Relaxed structures: In0.5Ga0.5As/In0.9375Ga0.0625As0.75P0.25 on InP(001)

Each layer is strained to the substrate's lattice, and an alloy is one quasirandom cell.

A superlattice of the two layers (As42Ga14In34P6), relaxed in r2SCAN:
96
Lattice="8.3226 0 0 0 8.3226 0 0 0 35.9704" pbc="T T T"
Ga 4.2 4.21 0.631
Ga 4.218 8.272 0.643
In 8.271 0.01 0.714
Ga 8.28 4.165 0.666
As 2.089 4.146 1.943
As 2.209 0.017 2.051
As 6.227 4.246 2.073
As 6.113 8.228 2.202
In 2.143 2.12 3.596
In 6.191 2.117 3.62
In 2.118 6.206 3.563
Ga 6.198 6.194 3.584
As 8.218 6.238 4.977
As 0.012 2.072 5.102
As 4.261 6.134 5.105
As 4.16 2.188 5.254
Ga 4.201 4.206 6.635
In 8.291 4.195 6.613
In 4.196 8.279 6.637
In 8.28 8.277 6.622
As 2.186 4.267 8.036
As 6.143 4.165 8.148
As 2.075 8.212 8.154
As 6.241 0.005 8.267
Ga 2.121 6.2 9.541
In 2.116 2.115 9.553
Ga 6.202 2.121 9.578
Ga 6.211 6.21 9.557
As 0.007 6.132 10.849
As 8.221 2.195 10.968
As 4.164 6.237 10.969
As 4.26 2.08 11.087
Ga 4.191 4.199 12.394
Ga 8.288 4.209 12.37
Ga 4.196 8.279 12.401
In 8.301 8.284 12.352
As 2.072 4.179 13.692
As 6.246 4.275 13.796
As 2.173 8.31 13.785
As 6.163 8.208 13.87
In 2.093 2.114 15.297
In 6.233 2.098 15.28
In 2.096 6.212 15.348
Ga 6.225 6.222 15.315
As 8.315 2.084 16.844
As 4.284 6.209 16.817
As 8.2 6.229 16.784
As 4.172 2.105 16.858
In 4.246 4.157 18.445
In 8.233 4.166 18.415
In 4.209 8.318 18.375
In 8.273 8.306 18.388
As 2.075 4.195 19.88
As 2.087 8.287 19.891
As 6.234 0.088 20.034
P 6.244 4.074 20.025
In 2.077 2.089 21.41
Ga 6.24 2.138 21.424
In 2.124 6.231 21.497
In 6.206 6.194 21.472
As 4.252 2.111 22.887
As 8.228 2.114 22.889
P 4.17 6.214 22.996
As 8.32 6.218 22.997
In 4.181 8.308 24.429
In 8.302 0.03 24.47
In 4.172 4.176 24.523
In 8.311 4.139 24.563
As 2.089 0.006 26.012
P 2.089 4.159 26.017
P 6.232 4.165 26.034
As 6.232 8.319 26.037
In 2.082 2.128 27.546
In 6.238 2.123 27.544
In 2.077 6.197 27.564
In 6.243 6.199 27.557
As 4.164 2.094 29.107
As 8.317 2.103 29.121
As 4.174 6.225 29.142
As 8.306 6.216 29.153
In 4.18 0.019 30.679
In 8.3 0.013 30.688
In 4.216 4.137 30.71
In 8.26 4.143 30.755
As 2.084 0.002 32.231
As 2.1 4.161 32.218
As 6.234 0.1 32.307
P 6.212 4.07 32.293
Ga 6.217 2.146 33.711
In 6.187 6.196 33.73
In 2.1 2.093 33.791
In 2.146 6.233 33.786
As 8.194 2.176 35.189
As 8.31 6.158 35.24
As 4.287 2.083 35.263
P 4.185 6.242 35.312
